Relaxed structures from a DFT study of SiH3CH3 adsorbed on Si-terminated NiSi2(111)

They can include metastable forms and reference structures, such as a clean host or a free molecule. Learned potentials proposed many of the starting structures, and made any amorphous part.

A slab (CH6Ni36Si73), relaxed in rev-vdW-DF2 with the first 54 atoms held:
116
Lattice="11.5344 0 0 -5.7672 9.9891 0 0 0 30" pbc="T T F"
Si 0 2.22 6
Si 3.845 2.22 6
Si 7.69 2.22 6
Si -1.922 5.55 6
Si 1.922 5.55 6
Si 5.767 5.55 6
Si -3.845 8.879 6
Si 0 8.879 6
Si 3.845 8.879 6
Ni 1.922 1.11 6.785
Ni 5.767 1.11 6.785
Ni 9.612 1.11 6.785
Ni 0 4.44 6.785
Ni 3.845 4.44 6.785
Ni 7.69 4.44 6.785
Ni -1.922 7.769 6.785
Ni 1.922 7.769 6.785
Ni 5.767 7.769 6.785
Si 0 0 7.57
Si 3.845 0 7.57
Si 7.69 0 7.57
Si -1.922 3.33 7.57
Si 1.922 3.33 7.57
Si 5.767 3.33 7.57
Si -3.845 6.659 7.57
Si 0 6.659 7.57
Si 3.845 6.659 7.57
Si 1.922 1.11 9.139
Si 5.767 1.11 9.139
Si 9.612 1.11 9.139
Si 0 4.44 9.139
Si 3.845 4.44 9.139
Si 7.69 4.44 9.139
Si -1.922 7.769 9.139
Si 1.922 7.769 9.139
Si 5.767 7.769 9.139
Ni 0 0 9.924
Ni 3.845 0 9.924
Ni 7.69 0 9.924
Ni -1.922 3.33 9.924
Ni 1.922 3.33 9.924
Ni 5.767 3.33 9.924
Ni -3.845 6.659 9.924
Ni 0 6.659 9.924
Ni 3.845 6.659 9.924
Si 0 2.22 10.709
Si 3.845 2.22 10.709
Si 7.69 2.22 10.709
Si -1.922 5.55 10.709
Si 1.922 5.55 10.709
Si 5.767 5.55 10.709
Si -3.845 8.879 10.709
Si 0 8.879 10.709
Si 3.845 8.879 10.709
Si -1.889 3.31 12.271
Si 1.957 3.31 12.271
Si 5.802 3.31 12.271
Si -3.811 6.638 12.271
Si 0.034 6.639 12.271
Si 3.879 6.639 12.271
Si -5.733 9.969 12.271
Si -1.888 9.969 12.271
Si 1.957 9.969 12.271
Ni 0.036 2.199 13.063
Ni 3.883 2.199 13.062
Ni 7.727 2.198 13.066
Ni -1.886 5.527 13.065
Ni 1.96 5.528 13.065
Ni 5.804 5.528 13.066
Ni -3.808 8.856 13.062
Ni 0.037 8.857 13.065
Ni 3.882 8.858 13.065
Si 1.962 1.087 13.844
Si 5.807 1.087 13.852
Si 9.652 1.087 13.852
Si 0.039 4.417 13.851
Si 3.884 4.416 13.852
Si 7.729 4.417 13.853
Si -1.883 7.746 13.851
Si 1.962 7.746 13.852
Si 5.807 7.746 13.852
Si 0.055 2.188 15.441
Si 3.902 2.188 15.44
Si 7.746 2.187 15.445
Si -1.867 5.516 15.444
Si 1.978 5.517 15.444
Si 5.823 5.517 15.445
Si -3.789 8.845 15.441
Si 0.056 8.846 15.444
Si 3.9 8.846 15.444
Ni 1.98 1.077 16.145
Ni 5.823 1.077 16.159
Ni 9.668 1.077 16.16
Ni 0.055 4.407 16.159
Ni 3.901 4.406 16.16
Ni 7.746 4.407 16.161
Ni -1.867 7.735 16.158
Ni 1.979 7.736 16.16
Ni 5.824 7.737 16.16
Si -1.866 3.296 16.887
Si 1.975 3.296 16.878
Si 5.824 3.297 16.885
Si -3.789 6.628 16.887
Si 0.055 6.627 16.885
Si 3.901 6.626 16.886
Si -5.709 9.958 16.88
Si -1.869 9.954 16.877
Si 1.978 9.957 16.886
H 3.793 2.121 19.233
H 0.777 1.738 19.728
H -3.764 9.641 19.704
C 3.505 1.933 20.278
Si 1.889 0.981 20.383
H 4.319 1.37 20.757
H 3.416 2.906 20.783
H 1.519 0.746 21.811

A slab (CH6Ni36Si73), relaxed in rev-vdW-DF2 with the first 54 atoms held:
116
Lattice="11.5344 0 0 -5.7672 9.9891 0 0 0 30" pbc="T T F"
Si 0 2.22 6
Si 3.845 2.22 6
Si 7.69 2.22 6
Si -1.922 5.55 6
Si 1.922 5.55 6
Si 5.767 5.55 6
Si -3.845 8.879 6
Si 0 8.879 6
Si 3.845 8.879 6
Ni 1.922 1.11 6.785
Ni 5.767 1.11 6.785
Ni 9.612 1.11 6.785
Ni 0 4.44 6.785
Ni 3.845 4.44 6.785
Ni 7.69 4.44 6.785
Ni -1.922 7.769 6.785
Ni 1.922 7.769 6.785
Ni 5.767 7.769 6.785
Si 0 0 7.57
Si 3.845 0 7.57
Si 7.69 0 7.57
Si -1.922 3.33 7.57
Si 1.922 3.33 7.57
Si 5.767 3.33 7.57
Si -3.845 6.659 7.57
Si 0 6.659 7.57
Si 3.845 6.659 7.57
Si 1.922 1.11 9.139
Si 5.767 1.11 9.139
Si 9.612 1.11 9.139
Si 0 4.44 9.139
Si 3.845 4.44 9.139
Si 7.69 4.44 9.139
Si -1.922 7.769 9.139
Si 1.922 7.769 9.139
Si 5.767 7.769 9.139
Ni 0 0 9.924
Ni 3.845 0 9.924
Ni 7.69 0 9.924
Ni -1.922 3.33 9.924
Ni 1.922 3.33 9.924
Ni 5.767 3.33 9.924
Ni -3.845 6.659 9.924
Ni 0 6.659 9.924
Ni 3.845 6.659 9.924
Si 0 2.22 10.709
Si 3.845 2.22 10.709
Si 7.69 2.22 10.709
Si -1.922 5.55 10.709
Si 1.922 5.55 10.709
Si 5.767 5.55 10.709
Si -3.845 8.879 10.709
Si 0 8.879 10.709
Si 3.845 8.879 10.709
Si -1.889 3.31 12.27
Si 1.956 3.311 12.271
Si 5.802 3.311 12.271
Si -3.811 6.639 12.272
Si 0.035 6.639 12.271
Si 3.879 6.64 12.272
Si -5.734 9.969 12.271
Si -1.888 9.969 12.272
Si 1.957 9.97 12.271
Ni 0.036 2.199 13.063
Ni 3.882 2.199 13.062
Ni 7.727 2.199 13.065
Ni -1.886 5.527 13.063
Ni 1.959 5.528 13.066
Ni 5.804 5.528 13.066
Ni -3.809 8.857 13.063
Ni 0.038 8.858 13.063
Ni 3.882 8.858 13.065
Si 1.961 1.088 13.847
Si -1.883 7.746 13.847
Si 5.807 1.087 13.85
Si 9.652 1.087 13.853
Si 0.039 4.417 13.852
Si 3.884 4.417 13.853
Si 7.729 4.417 13.853
Si 1.962 7.747 13.852
Si 5.806 7.747 13.853
Si 0.054 2.188 15.441
Si 3.901 2.19 15.441
Si 7.746 2.188 15.445
Si -1.867 5.516 15.442
Si 1.977 5.518 15.446
Si 5.823 5.518 15.446
Si -3.791 8.846 15.444
Si 0.058 8.846 15.441
Si 3.901 8.848 15.445
Ni 1.978 1.079 16.149
Ni -1.866 7.734 16.15
Ni 5.824 1.078 16.157
Ni 9.668 1.078 16.16
Ni 0.055 4.407 16.159
Ni 3.9 4.408 16.16
Ni 7.745 4.407 16.161
Ni 1.978 7.737 16.16
Ni 5.823 7.738 16.16
Si -1.867 3.298 16.884
Si 1.976 3.297 16.882
Si 5.822 3.297 16.886
Si -3.788 6.629 16.888
Si 0.053 6.628 16.886
Si 3.901 6.628 16.886
Si -5.71 9.959 16.887
Si -1.865 9.954 16.867
Si 1.977 9.957 16.885
H -3.812 8.986 19.276
H 3.433 1.738 19.492
H -1.574 8.858 20.194
C 2.948 1.355 20.403
Si -2.925 9.469 20.384
H 1.945 1.803 20.465
H 3.531 1.7 21.269
H -3.494 8.968 21.673

A slab (CH6Ni36Si73), relaxed in rev-vdW-DF2 with the first 54 atoms held:
116
Lattice="11.5344 0 0 -5.7672 9.9891 0 0 0 30" pbc="T T F"
Si 0 2.22 6
Si 3.845 2.22 6
Si 7.69 2.22 6
Si -1.922 5.55 6
Si 1.922 5.55 6
Si 5.767 5.55 6
Si -3.845 8.879 6
Si 0 8.879 6
Si 3.845 8.879 6
Ni 1.922 1.11 6.785
Ni 5.767 1.11 6.785
Ni 9.612 1.11 6.785
Ni 0 4.44 6.785
Ni 3.845 4.44 6.785
Ni 7.69 4.44 6.785
Ni -1.922 7.769 6.785
Ni 1.922 7.769 6.785
Ni 5.767 7.769 6.785
Si 0 0 7.57
Si 3.845 0 7.57
Si 7.69 0 7.57
Si -1.922 3.33 7.57
Si 1.922 3.33 7.57
Si 5.767 3.33 7.57
Si -3.845 6.659 7.57
Si 0 6.659 7.57
Si 3.845 6.659 7.57
Si 1.922 1.11 9.139
Si 5.767 1.11 9.139
Si 9.612 1.11 9.139
Si 0 4.44 9.139
Si 3.845 4.44 9.139
Si 7.69 4.44 9.139
Si -1.922 7.769 9.139
Si 1.922 7.769 9.139
Si 5.767 7.769 9.139
Ni 0 0 9.924
Ni 3.845 0 9.924
Ni 7.69 0 9.924
Ni -1.922 3.33 9.924
Ni 1.922 3.33 9.924
Ni 5.767 3.33 9.924
Ni -3.845 6.659 9.924
Ni 0 6.659 9.924
Ni 3.845 6.659 9.924
Si 0 2.22 10.709
Si 3.845 2.22 10.709
Si 7.69 2.22 10.709
Si -1.922 5.55 10.709
Si 1.922 5.55 10.709
Si 5.767 5.55 10.709
Si -3.845 8.879 10.709
Si 0 8.879 10.709
Si 3.845 8.879 10.709
Si -1.889 3.309 12.271
Si 1.956 3.31 12.271
Si 5.801 3.31 12.271
Si -3.811 6.64 12.271
Si 0.034 6.64 12.271
Si 3.879 6.64 12.271
Si -5.734 9.97 12.271
Si -1.889 9.97 12.271
Si 1.957 9.97 12.271
Ni 0.036 2.198 13.065
Ni 3.881 2.199 13.066
Ni 7.726 2.199 13.066
Ni -1.886 5.527 13.062
Ni 1.959 5.528 13.064
Ni 5.804 5.528 13.065
Ni -3.81 8.859 13.062
Ni 0.038 8.859 13.062
Ni 3.881 8.858 13.066
Si -1.883 7.747 13.844
Si 1.961 1.087 13.852
Si 5.806 1.087 13.852
Si 9.651 1.087 13.853
Si 0.039 4.417 13.851
Si 3.884 4.417 13.852
Si 7.729 4.417 13.853
Si 1.961 7.747 13.851
Si 5.806 7.747 13.852
Si 0.055 2.187 15.444
Si 3.9 2.187 15.445
Si 7.746 2.188 15.446
Si -1.867 5.515 15.441
Si 1.98 5.516 15.443
Si 5.823 5.517 15.444
Si -3.79 8.848 15.441
Si 0.057 8.849 15.44
Si 3.901 8.847 15.445
Ni -1.865 7.737 16.145
Ni 1.977 1.077 16.159
Ni 5.823 1.077 16.16
Ni 9.668 1.077 16.161
Ni 0.056 4.405 16.157
Ni 3.901 4.407 16.159
Ni 7.746 4.408 16.16
Ni 1.978 7.737 16.158
Ni 5.823 7.737 16.159
Si -1.866 3.299 16.888
Si 1.978 3.297 16.885
Si 5.823 3.297 16.886
Si -3.787 6.629 16.879
Si 0.054 6.624 16.874
Si 3.9 6.627 16.886
Si -5.711 9.956 16.886
Si -1.87 9.955 16.881
Si 1.979 9.957 16.885
H -0.106 8.741 19.259
H -1.744 6.131 19.591
H -3.064 8.148 19.813
C -0.333 8.435 20.292
Si -1.896 7.399 20.373
H 0.531 7.872 20.675
H -0.443 9.347 20.897
H -2.204 7.037 21.79

A slab (CH6Ni36Si73), relaxed in rev-vdW-DF2 with the first 54 atoms held:
116
Lattice="11.5344 0 0 -5.7672 9.9891 0 0 0 30" pbc="T T F"
Si 0 2.22 6
Si 3.845 2.22 6
Si 7.69 2.22 6
Si -1.922 5.55 6
Si 1.922 5.55 6
Si 5.767 5.55 6
Si -3.845 8.879 6
Si 0 8.879 6
Si 3.845 8.879 6
Ni 1.922 1.11 6.785
Ni 5.767 1.11 6.785
Ni 9.612 1.11 6.785
Ni 0 4.44 6.785
Ni 3.845 4.44 6.785
Ni 7.69 4.44 6.785
Ni -1.922 7.769 6.785
Ni 1.922 7.769 6.785
Ni 5.767 7.769 6.785
Si 0 0 7.57
Si 3.845 0 7.57
Si 7.69 0 7.57
Si -1.922 3.33 7.57
Si 1.922 3.33 7.57
Si 5.767 3.33 7.57
Si -3.845 6.659 7.57
Si 0 6.659 7.57
Si 3.845 6.659 7.57
Si 1.922 1.11 9.139
Si 5.767 1.11 9.139
Si 9.612 1.11 9.139
Si 0 4.44 9.139
Si 3.845 4.44 9.139
Si 7.69 4.44 9.139
Si -1.922 7.769 9.139
Si 1.922 7.769 9.139
Si 5.767 7.769 9.139
Ni 0 0 9.924
Ni 3.845 0 9.924
Ni 7.69 0 9.924
Ni -1.922 3.33 9.924
Ni 1.922 3.33 9.924
Ni 5.767 3.33 9.924
Ni -3.845 6.659 9.924
Ni 0 6.659 9.924
Ni 3.845 6.659 9.924
Si 0 2.22 10.709
Si 3.845 2.22 10.709
Si 7.69 2.22 10.709
Si -1.922 5.55 10.709
Si 1.922 5.55 10.709
Si 5.767 5.55 10.709
Si -3.845 8.879 10.709
Si 0 8.879 10.709
Si 3.845 8.879 10.709
Si -1.888 3.311 12.271
Si 1.957 3.31 12.271
Si 5.801 3.311 12.271
Si -3.811 6.64 12.271
Si 0.034 6.639 12.271
Si 3.879 6.639 12.271
Si -5.733 9.969 12.272
Si -1.888 9.969 12.271
Si 1.956 9.969 12.271
Ni 0.038 2.2 13.062
Ni 3.882 2.199 13.066
Ni 7.725 2.199 13.062
Ni -1.886 5.528 13.065
Ni 1.96 5.528 13.065
Ni 5.804 5.528 13.066
Ni -3.808 8.858 13.065
Ni 0.037 8.858 13.065
Ni 3.881 8.857 13.062
Si 9.651 1.087 13.845
Si 1.961 1.087 13.852
Si 5.806 1.087 13.852
Si 0.04 4.417 13.851
Si 3.884 4.417 13.853
Si 7.729 4.417 13.852
Si -1.883 7.747 13.852
Si 1.962 7.746 13.851
Si 5.806 7.747 13.852
Si 0.056 2.189 15.441
Si 3.9 2.188 15.445
Si 7.743 2.189 15.44
Si -1.867 5.518 15.445
Si 1.978 5.517 15.445
Si 5.822 5.518 15.446
Si -3.789 8.847 15.444
Si 0.055 8.847 15.444
Si 3.9 8.846 15.441
Ni 9.666 1.079 16.145
Ni 1.978 1.078 16.159
Ni 5.823 1.078 16.159
Ni 0.057 4.408 16.159
Ni 3.9 4.408 16.161
Ni 7.745 4.407 16.16
Ni -1.867 7.737 16.159
Ni 1.978 7.736 16.158
Ni 5.822 7.737 16.16
Si -1.865 3.296 16.879
Si 1.977 3.297 16.887
Si 5.822 3.298 16.885
Si -3.79 6.627 16.886
Si 0.055 6.627 16.885
Si 3.9 6.629 16.887
Si -5.714 9.959 16.879
Si -1.867 9.957 16.886
Si 1.98 9.955 16.877
H 7.873 2.111 19.25
H 3.859 9.592 19.676
H -0.658 1.674 19.756
C 8.148 1.888 20.292
Si 9.751 0.915 20.386
H 7.321 1.323 20.746
H 8.242 2.845 20.826
H 10.109 0.643 21.811

A slab (CH6Ni36Si73), relaxed in rev-vdW-DF2 with the first 54 atoms held:
116
Lattice="11.5344 0 0 -5.7672 9.9891 0 0 0 30" pbc="T T F"
Si 0 2.22 6
Si 3.845 2.22 6
Si 7.69 2.22 6
Si -1.922 5.55 6
Si 1.922 5.55 6
Si 5.767 5.55 6
Si -3.845 8.879 6
Si 0 8.879 6
Si 3.845 8.879 6
Ni 1.922 1.11 6.785
Ni 5.767 1.11 6.785
Ni 9.612 1.11 6.785
Ni 0 4.44 6.785
Ni 3.845 4.44 6.785
Ni 7.69 4.44 6.785
Ni -1.922 7.769 6.785
Ni 1.922 7.769 6.785
Ni 5.767 7.769 6.785
Si 0 0 7.57
Si 3.845 0 7.57
Si 7.69 0 7.57
Si -1.922 3.33 7.57
Si 1.922 3.33 7.57
Si 5.767 3.33 7.57
Si -3.845 6.659 7.57
Si 0 6.659 7.57
Si 3.845 6.659 7.57
Si 1.922 1.11 9.139
Si 5.767 1.11 9.139
Si 9.612 1.11 9.139
Si 0 4.44 9.139
Si 3.845 4.44 9.139
Si 7.69 4.44 9.139
Si -1.922 7.769 9.139
Si 1.922 7.769 9.139
Si 5.767 7.769 9.139
Ni 0 0 9.924
Ni 3.845 0 9.924
Ni 7.69 0 9.924
Ni -1.922 3.33 9.924
Ni 1.922 3.33 9.924
Ni 5.767 3.33 9.924
Ni -3.845 6.659 9.924
Ni 0 6.659 9.924
Ni 3.845 6.659 9.924
Si 0 2.22 10.709
Si 3.845 2.22 10.709
Si 7.69 2.22 10.709
Si -1.922 5.55 10.709
Si 1.922 5.55 10.709
Si 5.767 5.55 10.709
Si -3.845 8.879 10.709
Si 0 8.879 10.709
Si 3.845 8.879 10.709
Si -1.889 3.311 12.271
Si 1.957 3.31 12.271
Si 5.802 3.311 12.271
Si -3.811 6.639 12.271
Si 0.034 6.64 12.271
Si 3.879 6.64 12.271
Si -5.734 9.969 12.271
Si -1.888 9.969 12.271
Si 1.957 9.969 12.271
Ni 0.036 2.199 13.063
Ni 3.883 2.199 13.062
Ni 7.726 2.199 13.065
Ni -1.886 5.528 13.066
Ni 1.959 5.528 13.065
Ni 5.804 5.528 13.066
Ni -3.808 8.856 13.062
Ni 0.037 8.858 13.065
Ni 3.882 8.858 13.065
Si 1.962 1.087 13.845
Si 5.807 1.088 13.851
Si 9.651 1.088 13.851
Si 0.039 4.417 13.852
Si 3.884 4.417 13.852
Si 7.729 4.417 13.853
Si -1.883 7.747 13.852
Si 1.962 7.746 13.852
Si 5.807 7.747 13.852
Si 0.054 2.188 15.441
Si 3.902 2.188 15.441
Si 7.745 2.189 15.444
Si -1.867 5.517 15.445
Si 1.978 5.518 15.444
Si 5.822 5.517 15.445
Si -3.789 8.845 15.44
Si 0.056 8.847 15.444
Si 3.9 8.847 15.444
Ni 1.978 1.077 16.146
Ni 5.824 1.079 16.158
Ni 9.667 1.079 16.158
Ni 0.055 4.407 16.16
Ni 3.9 4.407 16.16
Ni 7.745 4.407 16.161
Ni -1.867 7.737 16.159
Ni 1.978 7.737 16.159
Ni 5.823 7.737 16.159
Si -1.866 3.297 16.887
Si 1.978 3.295 16.88
Si 5.822 3.297 16.887
Si -3.79 6.627 16.885
Si 0.055 6.628 16.886
Si 3.901 6.627 16.886
Si -5.713 9.96 16.877
Si -1.866 9.96 16.878
Si 1.978 9.957 16.885
H -3.789 8.983 19.245
H 0.748 1.783 19.712
H 3.168 1.797 19.727
C -3.798 9.331 20.29
Si 1.957 1.217 20.388
H -4.69 8.91 20.777
H -2.908 8.921 20.789
H 1.946 1.661 21.815
